Relaxed structures from a DFT study of the reaction C2H5* → C2H4* + H* on Al-terminated θ-CuAl2(001) precovered with 10.9 N per nm²

They can include metastable forms and reference structures, such as a clean host or a free molecule. Learned potentials proposed many of the starting structures, and made any amorphous part.

A slab (Al64Cu24N16), relaxed in rev-vdW-DF2 with the first 48 atoms held:
104
Lattice="12.0884 0 0 0 12.0884 0 0 0 25" pbc="T T F"
Al 3.979 0.957 6
Al 10.023 0.957 6
Al 0.957 2.065 6
Al 7.001 2.065 6
Al 5.088 3.979 6
Al 11.132 3.979 6
Al 2.065 5.088 6
Al 8.11 5.088 6
Al 3.979 7.001 6
Al 10.023 7.001 6
Al 0.957 8.11 6
Al 7.001 8.11 6
Al 5.088 10.023 6
Al 11.132 10.023 6
Al 2.065 11.132 6
Al 8.11 11.132 6
Cu 0 0 7.218
Cu 6.044 0 7.218
Cu 3.022 3.022 7.218
Cu 9.066 3.022 7.218
Cu 0 6.044 7.218
Cu 6.044 6.044 7.218
Cu 3.022 9.066 7.218
Cu 9.066 9.066 7.218
Al 2.065 0.957 8.435
Al 8.11 0.957 8.435
Al 5.088 2.065 8.435
Al 11.132 2.065 8.435
Al 0.957 3.979 8.435
Al 7.001 3.979 8.435
Al 3.979 5.088 8.435
Al 10.023 5.088 8.435
Al 2.065 7.001 8.435
Al 8.11 7.001 8.435
Al 5.088 8.11 8.435
Al 11.132 8.11 8.435
Al 0.957 10.023 8.435
Al 7.001 10.023 8.435
Al 3.979 11.132 8.435
Al 10.023 11.132 8.435
Cu 0 0 9.653
Cu 6.044 0 9.653
Cu 3.022 3.022 9.653
Cu 9.066 3.022 9.653
Cu 0 6.044 9.653
Cu 6.044 6.044 9.653
Cu 3.022 9.066 9.653
Cu 9.066 9.066 9.653
Al 3.861 0.866 10.704
Al 9.905 0.866 10.703
Al 5.206 3.887 10.704
Al 11.249 3.888 10.704
Al 3.86 6.91 10.703
Al 9.905 6.91 10.703
Al 5.205 9.932 10.704
Al 11.249 9.932 10.704
Al 1.063 1.954 10.972
Al 7.108 1.953 10.969
Al 1.958 4.976 10.972
Al 8.002 4.975 10.973
Al 1.062 7.998 10.972
Al 7.107 7.998 10.972
Al 1.959 11.02 10.972
Al 8.003 11.02 10.972
Cu 3.262 2.99 12.028
Cu 9.308 2.99 12.028
Cu 5.802 6.013 12.029
Cu 11.847 6.013 12.029
Cu 3.262 9.035 12.028
Cu 9.306 9.035 12.028
Cu 5.803 12.058 12.028
Cu 11.848 12.057 12.029
Al 5.306 1.853 13.934
Al 11.351 1.853 13.938
Al 3.755 4.875 13.937
Al 9.8 4.875 13.936
Al 5.306 7.898 13.936
Al 11.351 7.897 13.938
Al 3.755 10.92 13.936
Al 9.8 10.919 13.935
N 3.732 2.892 14.003
N 9.777 2.892 14.003
N 5.33 5.914 14.001
N 11.374 5.914 14.003
N 3.732 8.937 14.003
N 9.777 8.936 14.003
N 5.33 11.958 14.002
N 11.374 11.958 14.003
Al 2.204 1.768 14.16
Al 8.249 1.768 14.157
Al 0.814 4.79 14.16
Al 6.858 4.791 14.156
Al 2.205 7.813 14.16
Al 8.249 7.813 14.159
Al 0.813 10.835 14.161
Al 6.857 10.834 14.16
N 0.732 2.892 14.33
N 6.775 2.892 14.324
N 2.286 5.914 14.328
N 8.33 5.915 14.326
N 0.732 8.936 14.33
N 6.776 8.937 14.328
N 2.286 11.959 14.329
N 8.33 11.959 14.326
